Relaxed structures from a DFT study of Ti on B's site in BN (F-43m)

They can include metastable forms, forms that only their symmetry keeps from distorting, and reference structures, such as a clean host or a free molecule. Many lattices were held, and may come from another functional. Learned potentials proposed many of the starting structures, and made any amorphous part.

A supercell with the defect (107 B, 108 N and 1 Ti atoms, charge +1), relaxed in r2SCAN:
216
Lattice="0 10.8294 0 -10.8294 0 0 0 0 10.8294" pbc="T T T"
B -7.209 0 0
B -3.62 0 0
B -5.415 1.809 0
B -8.971 1.859 0.008
B -7.203 3.627 0.001
B -3.627 3.627 -0.001
B 0 3.62 0
B -9.021 5.415 0
B -5.415 5.415 0
B -1.809 5.415 0
B -7.203 7.203 -0.001
B -3.627 7.203 0.001
B 0 7.209 0
B -5.415 9.021 0
B -1.858 8.971 0.008
N -6.315 0.904 0.904
N -2.714 0.903 0.903
N -8.091 2.738 0.906
N -4.516 2.711 0.904
N -0.903 2.713 0.903
N -9.926 4.514 0.904
N -6.311 4.519 0.904
N -2.711 4.515 0.904
N -8.119 6.314 0.904
N -4.519 6.311 0.904
N -0.904 6.315 0.904
N -9.927 8.116 0.903
N -6.314 8.118 0.904
N -2.738 8.091 0.906
N -8.117 9.926 0.903
N -4.515 9.925 0.904
N -9.784 1.045 1.047
N -1.044 9.785 1.044
B -5.415 0 1.809
B -7.201 1.814 1.814
B -3.619 1.811 1.811
B -9.015 3.628 1.814
B -5.413 3.614 1.808
B -1.811 3.619 1.812
B -7.215 5.416 1.808
B -3.614 5.413 1.808
B 0 5.415 1.809
B -9.018 7.211 1.811
B -5.416 7.215 1.808
B -1.814 7.202 1.814
B -7.211 9.018 1.812
B -3.628 9.015 1.814
B -8.971 0.008 1.859
B -10.821 1.858 1.859
B -0.008 8.971 1.858
B -1.858 10.821 1.858
N -8.091 0.906 2.739
N -4.516 0.904 2.711
N -0.903 0.903 2.714
N -9.924 2.738 2.739
N -6.312 2.712 2.712
N -2.709 2.709 2.709
N -8.117 4.517 2.712
N -4.513 4.513 2.71
N -0.904 4.515 2.711
N -9.925 6.314 2.711
N -6.317 6.317 2.71
N -2.712 6.312 2.712
N -8.12 8.12 2.709
N -4.517 8.117 2.712
N -0.906 8.091 2.738
N -9.927 9.926 2.714
N -6.314 9.925 2.711
N -2.738 9.924 2.738
B -7.203 0.001 3.627
B -3.627 -0.001 3.626
B 0 0 3.62
B -9.015 1.814 3.628
B -5.413 1.808 3.614
B -1.811 1.811 3.619
B -7.216 3.614 3.614
B -3.613 3.613 3.613
B 0.001 3.627 3.627
B -9.021 5.416 3.614
B -5.415 5.415 3.612
B -1.808 5.413 3.614
B -7.217 7.217 3.613
B -3.614 7.216 3.614
B -0.001 7.203 3.627
B -9.018 9.018 3.619
B -5.416 9.021 3.614
B -1.814 9.015 3.628
N -9.925 0.904 4.515
N -6.311 0.904 4.519
N -2.711 0.904 4.516
N -8.117 2.712 4.518
N -4.513 2.709 4.513
N -0.904 2.711 4.516
N -9.926 4.519 4.519
N -6.316 4.513 4.514
N -2.71 4.513 4.513
N -8.12 6.317 4.513
N -4.513 6.316 4.514
N -0.904 6.311 4.519
N -9.925 8.118 4.516
N -6.317 8.12 4.513
N -2.712 8.117 4.517
N -8.119 9.925 4.516
N -4.519 9.926 4.519
N -0.904 9.925 4.515
B -9.021 0 5.415
B -5.415 0 5.415
B -1.809 0 5.415
B -7.215 1.808 5.416
B -3.614 1.808 5.413
B 0 1.809 5.415
B -9.021 3.614 5.416
B -5.415 3.612 5.415
B -1.808 3.614 5.413
B -7.217 5.415 5.415
B -3.612 5.415 5.415
B 0 5.415 5.415
B -9.021 7.215 5.413
B -5.415 7.217 5.415
B -1.808 7.215 5.416
B -7.215 9.021 5.413
B -3.614 9.021 5.416
B 0 9.021 5.415
N -8.119 0.904 6.314
N -4.519 0.904 6.311
N -0.904 0.904 6.315
N -9.925 2.711 6.314
N -6.317 2.709 6.317
N -2.712 2.712 6.312
N -8.12 4.513 6.317
N -4.514 4.513 6.316
N -0.904 4.519 6.311
N -9.926 6.311 6.311
N -6.316 6.316 6.316
N -2.71 6.317 6.317
N -8.118 8.117 6.312
N -4.513 8.12 6.317
N -0.904 8.118 6.314
N -9.926 9.925 6.315
N -6.311 9.926 6.311
N -2.711 9.925 6.314
B -7.203 -0.001 7.203
B -3.627 0.001 7.203
B 0 0 7.209
B -9.018 1.811 7.211
B -5.416 1.808 7.215
B -1.814 1.814 7.201
B -7.217 3.613 7.217
B -3.614 3.614 7.216
B -0.001 3.627 7.203
B -9.021 5.413 7.215
B -5.415 5.415 7.217
B -1.808 5.416 7.215
B -7.216 7.216 7.216
B -3.613 7.217 7.217
B 0.001 7.203 7.203
B -9.015 9.015 7.202
B -5.413 9.021 7.215
B -1.812 9.018 7.211
N -9.927 0.903 8.117
N -6.314 0.904 8.119
N -2.739 0.906 8.091
N -8.121 2.709 8.121
N -4.518 2.712 8.117
N -0.906 2.738 8.091
N -9.925 4.515 8.119
N -6.317 4.513 8.12
N -2.712 4.517 8.117
N -8.118 6.312 8.118
N -4.513 6.317 8.12
N -0.904 6.314 8.119
N -9.924 8.091 8.091
N -6.312 8.117 8.118
N -2.709 8.12 8.12
N -8.091 9.924 8.091
N -4.516 9.925 8.119
N -0.903 9.926 8.116
B -5.415 0 9.021
B -1.859 0.008 8.971
B -7.211 1.811 9.018
B -3.628 1.814 9.015
B -0.009 1.859 8.97
B -9.018 3.619 9.018
B -5.416 3.614 9.021
B -1.814 3.628 9.015
B -7.215 5.413 9.021
B -3.614 5.416 9.021
B 0 5.415 9.021
B -9.015 7.201 9.015
B -5.413 7.215 9.021
B -1.811 7.211 9.018
B -10.822 8.971 8.971
B -7.202 9.015 9.015
B -3.619 9.018 9.018
B -8.971 10.821 8.971
N -1.047 1.045 9.784
N -9.785 9.783 9.785
N -8.117 0.903 9.927
N -4.515 0.904 9.925
N -9.927 2.713 9.927
N -6.314 2.711 9.925
N -2.739 2.738 9.924
N -8.119 4.515 9.925
N -4.519 4.519 9.926
N -0.904 4.514 9.926
N -9.925 6.315 9.926
N -6.311 6.311 9.926
N -2.711 6.314 9.926
N -8.091 8.091 9.924
N -4.516 8.118 9.926
N -0.903 8.116 9.927
N -6.315 9.925 9.926
N -2.714 9.926 9.927
Ti -10.828 0.003 10.827
B -1.859 1.859 10.821
B -8.971 8.971 10.822
